Relaxed structures: Fm-3m CaO(100) on R-3m NaErS2(10-14)

5 cells of CaO(100) on 2 of NaErS2(10-14), with [031] along [1-210]; the film is strained by +5.0% and +3.3% in the plane and −1.7% along its normal. The learned potential PET-MAD placed the film on the substrate, for up to three pairs of terminations. DFT then relaxed up to 6 Å on each side of the interface, with the rest of the substrate held and the rest of the film rigid, and the same atoms of each slab alone.

The interface (40 Ca, 14 Er, 14 Na, 40 O and 28 S atoms), relaxed in r2SCAN+rVV10:
136
Lattice="7.828 0 0 0 7.9543 0 0 0 50.4" pbc="T T F"
S 1.96 6.401 7.074
S 5.874 6.401 7.074
Na 0.003 4.329 7.2
Na 3.917 4.329 7.2
S 1.958 2.152 7.281
S 5.872 2.152 7.281
Er 0.001 0.222 7.368
Er 3.915 0.222 7.368
S 0 0.381 10.013
S 3.914 0.381 10.013
Er 1.957 2.307 10.014
Er 5.871 2.307 10.014
Na 1.956 6.241 10.006
Na 5.87 6.241 10.006
S -0.001 4.182 10.106
S 3.913 4.182 10.106
S 1.957 2.354 12.781
S 5.871 2.354 12.781
Na 0 0.251 12.86
Na 3.914 0.251 12.86
Er 0 4.228 12.86
Er 3.914 4.228 12.86
S 1.957 6.102 12.94
S 5.871 6.102 12.94
Na 1.957 2.177 15.65
Na 5.871 2.177 15.65
S 0 4.28 15.571
S 3.914 4.28 15.571
Er 1.957 6.154 15.65
Er 5.871 6.154 15.65
S 0 0.073 15.729
S 3.914 0.073 15.729
Er 0 0.125 18.439
Er 3.914 0.125 18.439
Na 0 4.103 18.439
Na 3.914 4.103 18.439
S 1.957 6.206 18.36
S 5.871 6.206 18.36
S 1.957 1.999 18.518
S 5.871 1.999 18.518
S 3.924 0.179 21.118
S 7.824 0.191 21.123
Er 1.973 2.078 21.238
Na 1.934 5.986 21.217
Er 5.867 2.094 21.27
Na 5.878 5.971 21.286
S 0.011 3.886 21.409
S 3.908 3.928 21.394
Na 7.753 7.771 23.744
Na 3.849 7.879 23.748
S 2.045 2.015 24.011
S 5.851 2.07 24.051
S 1.837 5.85 24.063
Er 0.067 3.799 24.236
Er 3.833 4.163 24.233
S 5.866 5.778 24.27
O 0.283 3.45 26.459
O 3.698 4.376 26.487
Ca 2.927 2.149 26.814
Ca 1.234 5.776 26.804
Ca 4.622 7.195 26.849
Ca 7.503 0.839 26.874
Ca 5.903 3.861 26.87
O 2.143 7.941 26.996
O 5.183 1.482 27.069
O 6.897 6.637 27.081
O 7.599 0.928 29.21
O 2.828 2.42 29.183
Ca 0.532 3.214 29.189
O 5.984 3.978 29.181
Ca 3.62 4.737 29.178
O 1.34 5.515 29.188
Ca 6.778 6.342 29.234
O 4.437 7.058 29.195
Ca 2.094 7.947 29.212
Ca 5.231 1.583 29.255
Ca 7.567 0.793 31.55
O 5.218 1.589 31.55
Ca 2.87 2.384 31.55
O 0.522 3.18 31.55
Ca 6.001 3.975 31.55
O 3.653 4.771 31.55
Ca 1.305 5.566 31.55
O 6.784 6.362 31.55
Ca 4.436 7.157 31.55
O 2.087 7.952 31.55
O 7.567 0.793 33.906
Ca 5.218 1.589 33.906
O 2.87 2.384 33.906
Ca 0.522 3.18 33.906
O 6.001 3.975 33.906
Ca 3.653 4.771 33.906
O 1.305 5.566 33.906
Ca 6.784 6.362 33.906
O 4.436 7.157 33.906
Ca 2.087 7.952 33.906
Ca 7.567 0.793 36.261
O 5.218 1.589 36.261
Ca 2.87 2.384 36.261
O 0.522 3.18 36.261
Ca 6.001 3.975 36.261
O 3.653 4.771 36.261
Ca 1.305 5.566 36.261
O 6.784 6.362 36.261
Ca 4.436 7.157 36.261
O 2.087 7.952 36.261
O 7.567 0.793 38.617
Ca 5.218 1.589 38.617
O 2.87 2.384 38.617
Ca 0.522 3.18 38.617
O 6.001 3.975 38.617
Ca 3.653 4.771 38.617
O 1.305 5.566 38.617
Ca 6.784 6.362 38.617
O 4.436 7.157 38.617
Ca 2.087 7.952 38.617
Ca 7.572 0.796 40.968
O 5.214 1.586 40.966
Ca 2.875 2.387 40.968
O 0.517 3.176 40.966
Ca 6.007 3.978 40.968
O 3.648 4.767 40.966
Ca 1.31 5.569 40.968
O 6.779 6.358 40.966
Ca 4.441 7.16 40.968
O 2.083 7.949 40.966
O 7.565 0.789 43.26
Ca 5.22 1.587 43.278
O 2.868 2.38 43.26
Ca 0.523 3.178 43.278
O 6 3.971 43.26
Ca 3.654 4.769 43.278
O 1.303 5.562 43.26
Ca 6.785 6.36 43.278
O 4.434 7.153 43.26
Ca 2.089 7.95 43.278

The strained slab of Fm-3m CaO(100) alone (40 Ca and 40 O atoms), relaxed in r2SCAN+rVV10:
80
Lattice="7.828 0 0 0 7.9543 0 0 0 30.24" pbc="T T F"
O 2.092 0.015 6.948
Ca 7.574 0.811 6.934
O 5.223 1.606 6.948
Ca 2.877 2.402 6.934
O 0.527 3.197 6.948
Ca 6.008 3.992 6.934
O 3.658 4.788 6.948
Ca 1.311 5.583 6.934
O 6.789 6.379 6.948
Ca 4.442 7.174 6.934
Ca 2.094 0.015 9.241
O 7.573 0.811 9.231
Ca 5.225 1.606 9.241
O 2.876 2.402 9.231
Ca 0.528 3.197 9.241
O 6.007 3.993 9.231
Ca 3.659 4.788 9.241
O 1.31 5.584 9.231
Ca 6.79 6.379 9.241
O 4.441 7.175 9.231
O 2.093 0.016 11.587
Ca 7.573 0.812 11.587
O 5.225 1.607 11.587
Ca 2.876 2.402 11.587
O 0.528 3.198 11.587
Ca 6.007 3.993 11.587
O 3.659 4.789 11.587
Ca 1.311 5.584 11.587
O 6.79 6.38 11.587
Ca 4.442 7.175 11.587
Ca 2.093 0.016 13.943
O 7.573 0.812 13.943
Ca 5.225 1.607 13.943
O 2.876 2.402 13.943
Ca 0.528 3.198 13.943
O 6.007 3.993 13.943
Ca 3.659 4.789 13.943
O 1.311 5.584 13.943
Ca 6.79 6.38 13.943
O 4.442 7.175 13.943
O 2.093 0.016 16.298
Ca 7.573 0.812 16.298
O 5.225 1.607 16.298
Ca 2.876 2.402 16.298
O 0.528 3.198 16.298
Ca 6.007 3.993 16.298
O 3.659 4.789 16.298
Ca 1.311 5.584 16.298
O 6.79 6.38 16.298
Ca 4.442 7.175 16.298
Ca 2.093 0.016 18.654
O 7.573 0.812 18.654
Ca 5.225 1.607 18.654
O 2.876 2.402 18.654
Ca 0.528 3.198 18.654
O 6.007 3.993 18.654
Ca 3.659 4.789 18.654
O 1.311 5.584 18.654
Ca 6.79 6.38 18.654
O 4.442 7.175 18.654
O 2.089 0.013 21.003
Ca 7.578 0.814 21.005
O 5.22 1.604 21.003
Ca 2.881 2.405 21.005
O 0.523 3.195 21.003
Ca 6.013 3.996 21.005
O 3.654 4.785 21.003
Ca 1.316 5.587 21.005
O 6.785 6.376 21.003
Ca 4.447 7.178 21.005
Ca 2.095 0.014 23.315
O 7.571 0.807 23.297
Ca 5.226 1.605 23.315
O 2.874 2.398 23.297
Ca 0.529 3.196 23.315
O 6.006 3.989 23.297
Ca 3.66 4.787 23.315
O 1.309 5.58 23.297
Ca 6.791 6.378 23.315
O 4.44 7.171 23.297
